Relaxed crystal structures

Ge2S3 (R-3), relaxed in optB86b-vdW:
{"group": "R-3", "cell": {"a": 6.203, "c": 22.003}, "sites": [["Ge", "6c", 0, 0, 0.2776], ["Ge", "6c", 0, 0, 0.3896], ["S", "18f", 0.3292, 0.0007, 0.095]]}

Si2S3 (R-3), relaxed in optB86b-vdW:
{"group": "R-3", "cell": {"a": 6.018, "c": 21.722}, "sites": [["Si", "6c", 0, 0, 0.2797], ["Si", "6c", 0, 0, 0.3873], ["S", "18f", 0.3372, 0.0004, 0.0916]]}

B2S3 (R-3), relaxed in optB86b-vdW:
{"group": "R-3", "cell": {"a": 5.443, "c": 20.819}, "sites": [["B", "6c", 0, 0, 0.2489], ["B", "6c", 0, 0, 0.4173], ["S", "18f", 0.3286, 0, 0.0839]]}

B2S3 (C2/m), relaxed in optB86b-vdW:
{"group": "C2/m", "cell": {"a": 5.446, "b": 9.431, "c": 7.262, "beta": 104.79}, "sites": [["B", "8j", 0.0884, 0.3335, 0.2512], ["S", "4i", 0.7587, 0, 0.2487], ["S", "8j", 0.2518, 0.1644, 0.249]]}

AlSiS3 (R-3), relaxed in optB86b-vdW:
{"group": "R-3", "cell": {"a": 5.957, "c": 18.82}, "sites": [["Al", "6c", 0, 0, 0.3337], ["Si", "6c", 0, 0, 0.059], ["S", "18f", 0.355, 0.0013, 0.0822]]}

Zn2P2S6 (R-3), relaxed in optB86b-vdW:
{"group": "R-3", "cell": {"a": 5.964, "c": 19.206}, "sites": [["Zn", "6c", 0, 0, 0.3326], ["P", "6c", 0, 0, 0.0576], ["S", "18f", 0.3319, -0.0016, 0.0839]]}

B2O3 (R-3), relaxed in optB86b-vdW:
{"group": "R-3", "cell": {"a": 4.378, "c": 18.948}, "sites": [["B", "6c", 0, 0, 0.2455], ["B", "6c", 0, 0, 0.4199], ["O", "18f", 0.3764, -0.0001, 0.087]]}

Si2Se3 (R-3), relaxed in optB86b-vdW:
{"group": "R-3", "cell": {"a": 6.38, "c": 22.305}, "sites": [["Si", "6c", 0, 0, 0.2815], ["Si", "6c", 0, 0, 0.3862], ["Se", "18f", 0.331, 0.0011, 0.0921]]}

AlGeS3 (R-3), relaxed in optB86b-vdW:
{"group": "R-3", "cell": {"a": 6.062, "c": 18.749}, "sites": [["Al", "6c", 0, 0, 0.3339], ["Ge", "6c", 0, 0, 0.062], ["S", "18f", 0.3673, 0.0019, 0.0822]]}

AlSiS3 (P-1), relaxed in optB86b-vdW:
{"group": "P-1", "cell": {"a": 6.118, "b": 6.206, "c": 7.071, "alpha": 103.34, "beta": 70.97, "gamma": 119.32}, "sites": [["Al", "2i", 0.2445, 0.6822, 0.3389], ["Si", "2i", 0.9465, -0.0255, 0.1716], ["S", "2i", 0.2796, 0.0124, 0.2359], ["S", "2i", 0.8836, 0.3069, 0.3078], ["S", "2i", 0.6086, 0.6391, 0.2516]]}

AlSiS3 (C2/m), relaxed in optB86b-vdW:
{"group": "C2/m", "cell": {"a": 5.957, "b": 10.324, "c": 6.596, "beta": 108.13}, "sites": [["Al", "4g", 0, 0.3323, 0], ["Si", "4i", 0.0628, 0, 0.1774], ["S", "4i", 0.7322, 0, 0.2475], ["S", "8j", 0.263, 0.1772, 0.2461]]}
